Relaxed structures from a DFT study of Ta on Ru's site at the basal ⟨a⟩ edge dislocation in Ru (P63/mmc)

They can include metastable forms and reference structures, such as a clean host or a free molecule. Learned potentials proposed many of the starting structures, and made any amorphous part.

The defect in the dipole's cell (Ru743Ta), relaxed in PBEsol with the first 498 atoms held:
744
Lattice="41.8698 0 0 0.0729 25.5336 2.3305 0 0 9.3219" pbc="T T T"
Ru 9.901 5.577 0.554
Ru 4.471 1.298 0.74
Ru 15.733 1.311 0.733
Ru 7.262 1.406 0.698
Ru 10.095 1.443 0.69
Ru 12.938 1.419 0.696
Ru 4.173 5.471 0.749
Ru 16.022 5.474 0.738
Ru 7.103 5.578 0.681
Ru 13.245 5.621 0.669
Ru 40.768 1.008 0.784
Ru 1.676 1.15 0.764
Ru 18.534 1.159 0.763
Ru 32.416 4.92 0.789
Ru 26.981 4.971 0.786
Ru 35.134 4.976 0.785
Ru 24.264 5.072 0.781
Ru 37.849 5.077 0.781
Ru 21.541 5.201 0.775
Ru 40.57 5.202 0.775
Ru 1.43 5.335 0.768
Ru 18.815 5.339 0.767
Ru 8.628 3.496 1.405
Ru 11.547 3.532 1.365
Ru 0.19 3.17 1.537
Ru 20.036 3.173 1.536
Ru 2.963 3.311 1.514
Ru 17.249 3.324 1.504
Ru 5.788 3.47 1.456
Ru 14.428 3.473 1.461
Ru 31.063 7.032 1.546
Ru 25.691 7.139 1.548
Ru 28.376 7.061 1.546
Ru 33.751 7.065 1.547
Ru 36.436 7.144 1.549
Ru 36.339 11.405 1.531
Ru 38.963 11.541 1.546
Ru 36.548 2.911 1.566
Ru 22.799 3.031 1.552
Ru 39.3 3.033 1.553
Ru 23.013 7.254 1.551
Ru 39.115 7.257 1.551
Ru 20.35 7.39 1.56
Ru 41.782 7.389 1.557
Ru 2.553 7.53 1.575
Ru 17.712 7.539 1.58
Ru 5.15 7.698 1.622
Ru 15.136 7.723 1.636
Ru 20.576 11.691 1.563
Ru 41.578 11.687 1.561
Ru 2.316 11.837 1.58
Ru 17.971 11.848 1.583
Ru 4.92 11.984 1.602
Ru 15.368 11.998 1.605
Ru 7.533 12.089 1.621
Ru 10.146 12.115 1.636
Ru 12.755 12.094 1.623
Ru 41.43 16 1.55
Ru 2.19 16.139 1.56
Ru 18.112 16.15 1.561
Ru 4.835 16.262 1.568
Ru 7.493 16.35 1.574
Ru 15.468 16.273 1.569
Ru 10.153 16.38 1.577
Ru 12.812 16.356 1.575
Ru 7.663 7.888 1.708
Ru 12.62 7.874 1.74
Ru 10.159 7.818 1.769
Ru 11.422 5.6 2.842
Ru 8.68 5.588 2.918
Ru 8.665 1.425 3.028
Ru 11.523 1.447 3.008
Ru 14.332 1.374 3.049
Ru 5.598 5.536 3.048
Ru 39.378 0.937 3.123
Ru 0.287 1.079 3.105
Ru 19.927 1.083 3.104
Ru 3.072 1.224 3.084
Ru 17.135 1.235 3.081
Ru 5.876 1.366 3.051
Ru 33.775 4.941 3.117
Ru 25.622 5.018 3.114
Ru 36.492 5.023 3.114
Ru 22.904 5.135 3.109
Ru 39.209 5.138 3.109
Ru 0.062 5.268 3.103
Ru 20.179 5.269 3.102
Ru 2.804 5.402 3.094
Ru 17.424 5.408 3.087
Ru 14.637 5.551 3.055
Ru 28.409 9.181 3.082
Ru 31.069 9.156 3.08
Ru 33.728 9.185 3.083
Ru 25.753 9.265 3.088
Ru 36.386 9.271 3.089
Ru 23.11 9.389 3.096
Ru 39.031 9.393 3.096
Ru 20.483 9.535 3.108
Ru 41.662 9.532 3.106
Ru 2.405 9.682 3.123
Ru 17.877 9.694 3.126
Ru 38.906 13.695 3.076
Ru 20.646 13.848 3.094
Ru 41.514 13.845 3.095
Ru 2.259 13.991 3.11
Ru 18.035 14.002 3.112
Ru 4.883 14.128 3.126
Ru 15.413 14.139 3.127
Ru 7.516 14.218 3.138
Ru 12.781 14.225 3.141
Ru 10.149 14.255 3.145
Ru 41.309 18.143 3.099
Ru 2.106 18.274 3.105
Ru 18.208 18.285 3.106
Ru 4.784 18.389 3.108
Ru 15.529 18.399 3.109
Ru 7.47 18.469 3.11
Ru 10.157 18.503 3.111
Ru 12.845 18.476 3.11
Ru 41.029 22.362 3.119
Ru 1.918 22.499 3.104
Ru 18.419 22.509 3.104
Ru 4.67 22.621 3.091
Ru 15.664 22.633 3.09
Ru 7.418 22.709 3.08
Ru 10.166 22.745 3.076
Ru 12.916 22.717 3.08
Ru 4.992 9.849 3.151
Ru 15.295 9.866 3.158
Ru 7.577 9.971 3.202
Ru 10.145 9.992 3.228
Ru 12.716 9.982 3.209
Ru 10.095 3.496 3.707
Ru 12.965 3.523 3.729
Ru 4.374 3.387 3.818
Ru 15.847 3.402 3.819
Ru 7.219 3.535 3.766
Ru 6.004 24.78 3.836
Ru 14.339 24.794 3.835
Ru 8.776 24.852 3.818
Ru 11.563 24.857 3.816
Ru 37.924 2.969 3.89
Ru 21.42 3.101 3.875
Ru 40.679 3.101 3.876
Ru 1.574 3.241 3.858
Ru 18.645 3.248 3.851
Ru 29.719 7.038 3.877
Ru 32.407 7.041 3.877
Ru 27.032 7.095 3.877
Ru 35.094 7.098 3.878
Ru 24.351 7.192 3.88
Ru 37.776 7.198 3.88
Ru 21.679 7.32 3.885
Ru 40.451 7.322 3.884
Ru 1.236 7.458 3.894
Ru 19.028 7.463 3.896
Ru 3.858 7.61 3.922
Ru 16.419 7.627 3.931
Ru 37.652 11.47 3.869
Ru 21.881 11.614 3.884
Ru 40.271 11.614 3.884
Ru 1.012 11.762 3.901
Ru 19.273 11.769 3.903
Ru 3.618 11.914 3.922
Ru 16.671 11.926 3.925
Ru 6.225 12.043 3.942
Ru 14.065 12.057 3.946
Ru 40.121 15.926 3.873
Ru 0.873 16.07 3.886
Ru 19.427 16.079 3.886
Ru 3.511 16.205 3.895
Ru 16.792 16.215 3.895
Ru 6.163 16.311 3.901
Ru 14.141 16.321 3.902
Ru 8.823 16.374 3.906
Ru 11.482 16.376 3.906
Ru 0.649 20.329 3.881
Ru 3.369 20.455 3.876
Ru 16.955 20.466 3.876
Ru 6.086 20.557 3.871
Ru 8.803 20.618 3.868
Ru 11.521 20.618 3.868
Ru 14.239 20.567 3.871
Ru 39.541 24.381 3.892
Ru 0.451 24.524 3.873
Ru 19.899 24.53 3.872
Ru 3.228 24.663 3.855
Ru 17.116 24.674 3.852
Ru 6.408 7.809 3.983
Ru 13.884 7.835 4.021
Ru 8.841 12.116 3.961
Ru 11.449 12.112 3.962
Ru 8.9 7.882 4.086
Ru 11.399 7.853 4.086
Ru 10.269 5.571 5.209
Ru 13.051 5.58 5.301
Ru 40.768 1.008 5.445
Ru 1.677 1.151 5.426
Ru 18.533 1.158 5.423
Ru 4.471 1.296 5.399
Ru 15.732 1.314 5.398
Ru 7.263 1.408 5.362
Ru 10.099 1.441 5.35
Ru 12.938 1.415 5.354
Ru 32.417 4.917 5.449
Ru 26.981 4.971 5.446
Ru 35.133 4.976 5.447
Ru 24.264 5.072 5.442
Ru 37.85 5.078 5.442
Ru 21.542 5.2 5.436
Ru 40.57 5.203 5.437
Ru 1.424 5.335 5.429
Ru 18.805 5.34 5.428
Ru 4.2 5.466 5.408
Ru 16.055 5.485 5.403
Ru 6.974 5.611 5.356
Ru 27.08 9.217 5.416
Ru 29.738 9.161 5.411
Ru 32.398 9.161 5.412
Ru 35.058 9.222 5.416
Ru 24.429 9.324 5.422
Ru 37.711 9.328 5.423
Ru 21.794 9.461 5.431
Ru 40.349 9.462 5.431
Ru 1.101 9.605 5.444
Ru 19.177 9.613 5.447
Ru 40.21 13.77 5.416
Ru 0.951 13.918 5.433
Ru 19.341 13.926 5.434
Ru 3.57 14.062 5.449
Ru 0.77 18.21 5.434
Ru 3.444 18.335 5.437
Ru 16.87 18.346 5.438
Ru 6.126 18.435 5.439
Ru 14.188 18.442 5.44
Ru 8.813 18.493 5.441
Ru 11.502 18.498 5.441
Ru 0.54 22.431 5.442
Ru 3.295 22.563 5.428
Ru 17.041 22.574 5.428
Ru 6.044 22.671 5.416
Ru 8.793 22.734 5.408
Ru 11.54 22.739 5.406
Ru 14.29 22.681 5.415
Ru 3.703 9.761 5.466
Ru 16.585 9.782 5.469
Ru 6.28 9.925 5.505
Ru 14.003 9.938 5.516
Ru 16.725 14.076 5.45
Ru 6.198 14.183 5.463
Ru 8.833 14.246 5.474
Ru 14.098 14.19 5.466
Ru 11.465 14.251 5.474
Ru 8.864 9.995 5.552
Ru 11.425 9.997 5.553
Ru 8.654 3.524 6.037
Ru 5.778 3.46 6.131
Ru 11.563 3.492 6.06
Ru 14.411 3.491 6.104
Ru 10.173 24.868 6.145
Ru 36.549 2.911 6.227
Ru 22.8 3.03 6.213
Ru 39.301 3.033 6.214
Ru 0.189 3.17 6.199
Ru 20.034 3.174 6.195
Ru 2.968 3.313 6.171
Ru 17.253 3.323 6.17
Ru 31.063 7.032 6.207
Ru 25.691 7.139 6.209
Ru 28.375 7.061 6.207
Ru 33.75 7.065 6.208
Ru 36.436 7.144 6.209
Ru 23.013 7.254 6.212
Ru 39.115 7.258 6.212
Ru 20.35 7.39 6.219
Ru 41.782 7.389 6.219
Ru 2.556 7.528 6.234
Ru 17.717 7.541 6.242
Ru 36.338 11.404 6.192
Ru 38.963 11.541 6.207
Ru 20.576 11.691 6.224
Ru 41.578 11.687 6.222
Ru 2.316 11.837 6.241
Ru 17.971 11.849 6.244
Ru 41.43 15.999 6.211
Ru 2.19 16.139 6.221
Ru 18.112 16.15 6.222
Ru 4.835 16.262 6.229
Ru 7.493 16.349 6.235
Ru 15.468 16.273 6.23
Ru 10.152 16.38 6.238
Ru 12.812 16.356 6.235
Ru 41.158 20.264 6.215
Ru 2.01 20.394 6.209
Ru 18.316 20.404 6.209
Ru 4.727 20.509 6.204
Ru 15.597 20.52 6.204
Ru 7.445 20.594 6.2
Ru 10.162 20.626 6.198
Ru 12.879 20.6 6.2
Ru 40.931 24.453 6.213
Ru 1.84 24.595 6.194
Ru 18.507 24.604 6.193
Ru 4.617 24.726 6.174
Ru 15.727 24.736 6.174
Ru 7.388 24.823 6.159
Ru 12.949 24.831 6.153
Ru 5.148 7.696 6.282
Ru 15.139 7.734 6.302
Ru 4.92 11.984 6.263
Ru 15.369 11.998 6.266
Ru 7.533 12.088 6.28
Ru 10.145 12.115 6.297
Ru 12.755 12.094 6.286
Ru 10.139 7.82 6.431
Ru 7.669 7.877 6.381
Ru 12.633 7.89 6.387
Ru 8.727 5.606 7.514
Ru 11.46 5.591 7.553
Ru 3.073 1.223 7.745
Ru 17.135 1.237 7.741
Ru 5.872 1.363 7.715
Ru 8.673 1.441 7.674
Ru 11.529 1.432 7.689
Ru 14.325 1.382 7.705
Ru 5.578 5.539 7.727
Ru 14.614 5.551 7.693
Ru 28.409 9.181 7.743
Ru 31.068 9.156 7.74
Ru 33.728 9.184 7.744
Ru 25.753 9.266 7.749
Ru 38.906 13.695 7.737
Ru 7.418 22.709 7.742
Ru 10.167 22.744 7.737
Ru 12.915 22.716 7.74
Ru 39.378 0.937 7.785
Ru 0.286 1.079 7.766
Ru 19.926 1.083 7.765
Ru 33.775 4.941 7.779
Ru 25.622 5.018 7.775
Ru 36.492 5.023 7.775
Ru 22.904 5.135 7.77
Ru 39.209 5.138 7.77
Ru 0.06 5.268 7.764
Ru 20.178 5.269 7.763
Ru 2.807 5.401 7.752
Ru 17.427 5.41 7.752
Ru 36.386 9.271 7.75
Ru 23.109 9.389 7.757
Ru 39.031 9.393 7.757
Ru 20.483 9.535 7.768
Ru 41.662 9.532 7.768
Ru 2.405 9.682 7.783
Ru 17.878 9.694 7.788
Ru 4.992 9.846 7.812
Ru 15.296 9.871 7.82
Ru 20.646 13.849 7.755
Ru 41.515 13.844 7.756
Ru 2.259 13.991 7.771
Ru 18.035 14.002 7.772
Ru 4.883 14.127 7.786
Ru 15.413 14.14 7.789
Ru 7.516 14.219 7.8
Ru 12.781 14.225 7.801
Ru 10.149 14.255 7.806
Ru 41.309 18.143 7.761
Ru 2.105 18.275 7.767
Ru 18.207 18.285 7.767
Ru 4.785 18.389 7.769
Ru 15.53 18.399 7.77
Ru 7.469 18.47 7.771
Ru 10.158 18.503 7.772
Ru 12.845 18.476 7.771
Ru 41.028 22.362 7.781
Ru 1.919 22.499 7.765
Ru 18.419 22.508 7.765
Ru 4.671 22.622 7.751
Ru 15.664 22.633 7.752
Ru 7.572 9.978 7.861
Ru 10.147 9.992 7.889
Ru 12.711 9.979 7.872
Ru 7.233 3.523 8.403
Ru 10.09 3.501 8.373
Ru 12.978 3.547 8.415
Ru 21.419 3.101 8.536
Ru 40.678 3.101 8.538
Ru 1.576 3.241 8.517
Ru 18.647 3.249 8.515
Ru 4.365 3.387 8.488
Ru 15.836 3.402 8.469
Ru 29.719 7.039 8.538
Ru 32.407 7.04 8.538
Ru 27.032 7.094 8.539
Ru 35.094 7.1 8.539
Ru 24.351 7.193 8.541
Ru 37.776 7.197 8.541
Ru 21.679 7.32 8.545
Ru 40.451 7.322 8.545
Ru 37.652 11.469 8.53
Ru 21.881 11.613 8.545
Ru 40.271 11.614 8.545
Ru 40.12 15.926 8.534
Ru 0.873 16.071 8.547
Ru 19.428 16.078 8.547
Ru 0.649 20.33 8.542
Ru 3.37 20.455 8.537
Ru 16.956 20.466 8.537
Ru 6.086 20.557 8.532
Ru 8.803 20.615 8.529
Ru 11.521 20.622 8.529
Ru 14.238 20.566 8.532
Ru 0.45 24.524 8.534
Ru 19.899 24.531 8.533
Ru 3.229 24.663 8.515
Ru 17.116 24.675 8.513
Ru 6.003 24.781 8.498
Ru 8.778 24.85 8.479
Ru 14.338 24.793 8.495
Ru 11.565 24.858 8.479
Ru 37.923 2.969 8.551
Ru 1.237 7.458 8.554
Ru 19.03 7.463 8.559
Ru 3.858 7.607 8.583
Ru 16.42 7.631 8.595
Ru 1.012 11.762 8.562
Ru 19.273 11.769 8.564
Ru 3.618 11.912 8.583
Ru 16.671 11.928 8.587
Ru 6.224 12.047 8.604
Ru 8.841 12.112 8.62
Ru 11.449 12.118 8.625
Ru 14.064 12.053 8.607
Ru 3.511 16.204 8.556
Ru 16.792 16.216 8.557
Ru 6.163 16.312 8.562
Ru 14.141 16.32 8.564
Ru 8.823 16.373 8.567
Ru 11.483 16.377 8.567
Ru 39.541 24.382 8.554
Ru 6.411 7.811 8.66
Ru 13.888 7.837 8.66
Ru 8.905 7.877 8.739
Ru 11.405 7.865 8.753
Ru 27.08 9.218 10.076
Ru 29.738 9.159 10.072
Ru 32.398 9.162 10.073
Ru 35.058 9.221 10.077
Ru 24.429 9.323 10.083
Ru 37.71 9.328 10.084
Ru 21.794 9.461 10.093
Ru 40.349 9.461 10.092
Ru 1.102 9.605 10.105
Ru 19.177 9.613 10.107
Ru 3.701 9.763 10.126
Ru 16.581 9.779 10.133
Ru 40.21 13.77 10.077
Ru 0.951 13.918 10.094
Ru 19.341 13.926 10.095
Ru 3.57 14.063 10.11
Ru 16.725 14.075 10.112
Ru 6.198 14.181 10.124
Ru 8.833 14.248 10.134
Ru 11.465 14.249 10.136
Ru 14.098 14.192 10.126
Ru 0.77 18.21 10.094
Ru 3.444 18.335 10.098
Ru 16.87 18.346 10.099
Ru 6.126 18.434 10.101
Ru 14.188 18.444 10.101
Ru 8.813 18.495 10.102
Ru 11.502 18.497 10.102
Ru 0.54 22.431 10.102
Ru 3.295 22.563 10.089
Ru 17.041 22.575 10.089
Ru 6.044 22.671 10.077
Ru 8.793 22.735 10.068
Ru 11.541 22.739 10.069
Ru 14.289 22.68 10.076
Ru 6.283 9.923 10.167
Ru 14.004 9.938 10.177
Ru 8.863 10.001 10.21
Ru 11.424 9.991 10.218
Ru 4.617 24.724 10.837
Ru 15.725 24.739 10.833
Ru 7.392 24.823 10.816
Ru 12.953 24.833 10.817
Ru 10.167 24.869 10.807
Ru 41.159 20.264 10.876
Ru 2.01 20.394 10.87
Ru 18.316 20.404 10.87
Ru 4.728 20.509 10.865
Ru 15.597 20.52 10.865
Ru 7.445 20.593 10.861
Ru 10.162 20.626 10.859
Ru 12.88 20.6 10.861
Ru 40.932 24.453 10.874
Ru 1.84 24.595 10.855
Ru 18.506 24.604 10.854
Ru 26.891 0.731 0.814
Ru 29.662 0.654 0.825
Ru 32.446 0.676 0.823
Ru 35.222 0.76 0.814
Ru 24.104 0.864 0.799
Ru 37.996 0.876 0.799
Ru 21.319 1.01 0.782
Ru 29.698 4.913 0.785
Ru 28.436 11.305 1.52
Ru 31.071 11.274 1.517
Ru 33.708 11.311 1.523
Ru 25.805 11.395 1.532
Ru 23.185 11.536 1.547
Ru 28.495 15.542 1.466
Ru 31.065 15.516 1.455
Ru 33.641 15.561 1.483
Ru 25.918 15.668 1.508
Ru 36.217 15.703 1.517
Ru 23.338 15.845 1.537
Ru 38.811 15.854 1.538
Ru 28.308 2.808 1.571
Ru 31.053 2.781 1.573
Ru 33.8 2.826 1.57
Ru 25.56 2.901 1.563
Ru 20.735 16.004 1.551
Ru 31.025 17.639 2.933
Ru 28.458 13.429 3.043
Ru 31.072 13.4 3.034
Ru 33.688 13.444 3.048
Ru 28.577 17.612 2.982
Ru 33.53 17.665 2.992
Ru 26.071 17.817 3.026
Ru 33.835 0.715 3.149
Ru 25.498 0.793 3.138
Ru 36.609 0.816 3.137
Ru 22.712 0.937 3.121
Ru 28.341 4.933 3.115
Ru 31.057 4.905 3.117
Ru 25.845 13.533 3.057
Ru 36.298 13.555 3.06
Ru 23.247 13.69 3.077
Ru 36.053 17.856 3.057
Ru 23.497 18 3.083
Ru 38.663 18.003 3.087
Ru 20.867 18.149 3.098
Ru 23.957 22.219 3.14
Ru 38.271 22.225 3.135
Ru 21.179 22.369 3.118
Ru 28.281 0.683 3.151
Ru 31.052 0.654 3.157
Ru 32.643 22 3.211
Ru 26.784 22.058 3.184
Ru 35.475 22.091 3.176
Ru 29.7 21.945 3.276
Ru 29.754 11.281 3.85
Ru 29.788 15.509 3.788
Ru 32.351 15.521 3.794
Ru 27.202 15.576 3.817
Ru 34.931 15.622 3.835
Ru 26.935 2.847 3.897
Ru 29.681 2.786 3.904
Ru 32.425 2.797 3.904
Ru 35.176 2.867 3.898
Ru 24.182 2.963 3.887
Ru 27.12 11.339 3.857
Ru 32.389 11.285 3.85
Ru 35.024 11.354 3.859
Ru 24.493 11.462 3.87
Ru 24.63 15.758 3.857
Ru 37.513 15.779 3.859
Ru 22.04 15.926 3.874
Ru 25.159 20.061 3.905
Ru 37.067 20.068 3.903
Ru 22.396 20.201 3.889
Ru 39.801 20.195 3.889
Ru 19.674 20.339 3.882
Ru 28.294 24.093 3.945
Ru 31.149 24.079 3.937
Ru 33.97 24.13 3.934
Ru 25.486 24.225 3.909
Ru 36.766 24.25 3.91
Ru 22.683 24.383 3.889
Ru 27.911 19.881 3.979
Ru 34.232 19.962 3.961
Ru 31.455 19.894 4.07
Ru 32.282 17.623 5.269
Ru 27.316 17.687 5.316
Ru 29.79 17.669 5.257
Ru 21.318 1.01 5.444
Ru 29.699 4.912 5.447
Ru 29.766 13.406 5.369
Ru 32.38 13.415 5.372
Ru 27.149 13.472 5.382
Ru 34.994 13.493 5.385
Ru 24.546 13.609 5.398
Ru 37.6 13.625 5.4
Ru 21.946 13.77 5.417
Ru 34.781 17.754 5.355
Ru 24.79 17.913 5.395
Ru 37.355 17.933 5.405
Ru 22.184 18.077 5.423
Ru 39.982 18.072 5.427
Ru 19.538 18.218 5.434
Ru 19.796 22.44 5.441
Ru 26.888 0.732 5.47
Ru 29.665 0.66 5.485
Ru 32.443 0.678 5.486
Ru 35.223 0.764 5.471
Ru 24.105 0.864 5.459
Ru 37.997 0.876 5.46
Ru 34.057 22.034 5.535
Ru 25.361 22.143 5.487
Ru 36.88 22.159 5.48
Ru 22.566 22.293 5.459
Ru 39.654 22.293 5.457
Ru 28.26 21.939 5.559
Ru 31.189 21.998 5.558
Ru 28.495 15.541 6.122
Ru 31.065 15.518 6.113
Ru 33.641 15.558 6.148
Ru 28.308 2.808 6.232
Ru 31.053 2.782 6.235
Ru 33.8 2.826 6.232
Ru 25.56 2.901 6.223
Ru 28.436 11.306 6.183
Ru 31.072 11.275 6.179
Ru 33.707 11.313 6.184
Ru 25.805 11.396 6.194
Ru 23.185 11.536 6.208
Ru 25.914 15.663 6.174
Ru 36.221 15.699 6.179
Ru 23.338 15.845 6.196
Ru 38.812 15.853 6.199
Ru 20.734 16.004 6.213
Ru 35.689 20.004 6.246
Ru 23.778 20.133 6.224
Ru 38.43 20.132 6.225
Ru 21.031 20.271 6.215
Ru 24.082 24.305 6.229
Ru 38.157 24.318 6.23
Ru 21.29 24.458 6.21
Ru 26.522 19.975 6.265
Ru 32.703 19.958 6.349
Ru 26.904 24.14 6.251
Ru 29.716 24.054 6.284
Ru 32.563 24.097 6.271
Ru 35.371 24.188 6.25
Ru 29.951 19.902 6.438
Ru 28.585 17.644 7.584
Ru 31.027 17.647 7.593
Ru 33.53 17.666 7.645
Ru 28.458 13.435 7.704
Ru 31.072 13.409 7.697
Ru 33.688 13.442 7.709
Ru 25.848 13.539 7.721
Ru 36.298 13.557 7.723
Ru 23.248 13.69 7.738
Ru 26.069 17.817 7.706
Ru 36.054 17.858 7.719
Ru 23.5 17.999 7.742
Ru 38.662 18.003 7.75
Ru 28.28 0.68 7.81
Ru 31.052 0.652 7.818
Ru 33.837 0.718 7.811
Ru 25.495 0.798 7.797
Ru 36.61 0.817 7.798
Ru 22.712 0.938 7.782
Ru 28.342 4.931 7.777
Ru 31.056 4.907 7.778
Ru 20.866 18.149 7.759
Ru 26.784 22.059 7.84
Ru 35.48 22.09 7.829
Ru 23.961 22.219 7.804
Ru 38.269 22.227 7.798
Ru 21.179 22.368 7.779
Ru 29.702 21.947 7.93
Ru 32.636 22.032 7.891
Ru 29.781 15.518 8.443
Ru 24.181 2.963 8.548
Ru 27.12 11.343 8.517
Ru 29.754 11.281 8.509
Ru 32.389 11.287 8.511
Ru 35.024 11.355 8.52
Ru 24.493 11.462 8.531
Ru 32.353 15.522 8.461
Ru 27.207 15.597 8.481
Ru 34.929 15.628 8.497
Ru 24.632 15.759 8.518
Ru 37.513 15.778 8.522
Ru 22.04 15.927 8.536
Ru 22.395 20.201 8.549
Ru 19.675 20.339 8.543
Ru 22.684 24.383 8.55
Ru 26.935 2.848 8.559
Ru 29.681 2.778 8.566
Ru 32.425 2.797 8.565
Ru 35.176 2.866 8.559
Ru 27.938 19.881 8.598
Ru 34.233 19.97 8.599
Ru 25.168 20.065 8.57
Ru 37.067 20.07 8.566
Ru 39.8 20.195 8.55
Ru 28.309 24.102 8.59
Ru 31.125 24.064 8.608
Ru 33.98 24.145 8.593
Ru 25.484 24.229 8.569
Ru 36.764 24.252 8.57
Ru 31.441 19.899 8.695
Ru 32.262 17.645 9.94
Ru 29.804 17.666 9.877
Ru 29.766 13.407 10.029
Ru 32.38 13.414 10.035
Ru 27.151 13.473 10.042
Ru 34.994 13.493 10.046
Ru 27.328 17.705 10.006
Ru 34.777 17.769 10.013
Ru 24.547 13.609 10.059
Ru 37.599 13.625 10.062
Ru 21.947 13.769 10.077
Ru 24.796 17.916 10.051
Ru 37.351 17.935 10.068
Ru 22.183 18.076 10.083
Ru 39.981 18.072 10.087
Ru 19.539 18.218 10.095
Ru 36.882 22.158 10.144
Ru 22.562 22.295 10.118
Ru 39.654 22.294 10.117
Ru 19.797 22.44 10.103
Ru 28.206 21.99 10.188
Ru 31.21 21.975 10.238
Ru 34.068 22.049 10.183
Ru 25.367 22.147 10.15
Ru 26.558 19.991 10.926
Ru 35.665 20.015 10.908
Ru 23.766 20.131 10.883
Ru 38.439 20.132 10.886
Ru 21.036 20.271 10.876
Ru 29.717 24.04 10.949
Ru 32.569 24.103 10.936
Ru 26.893 24.162 10.92
Ru 35.373 24.192 10.913
Ru 24.079 24.307 10.889
Ru 38.158 24.317 10.891
Ru 21.291 24.458 10.871
Ru 32.88 19.913 10.999
Ta 29.654 19.928 11.072
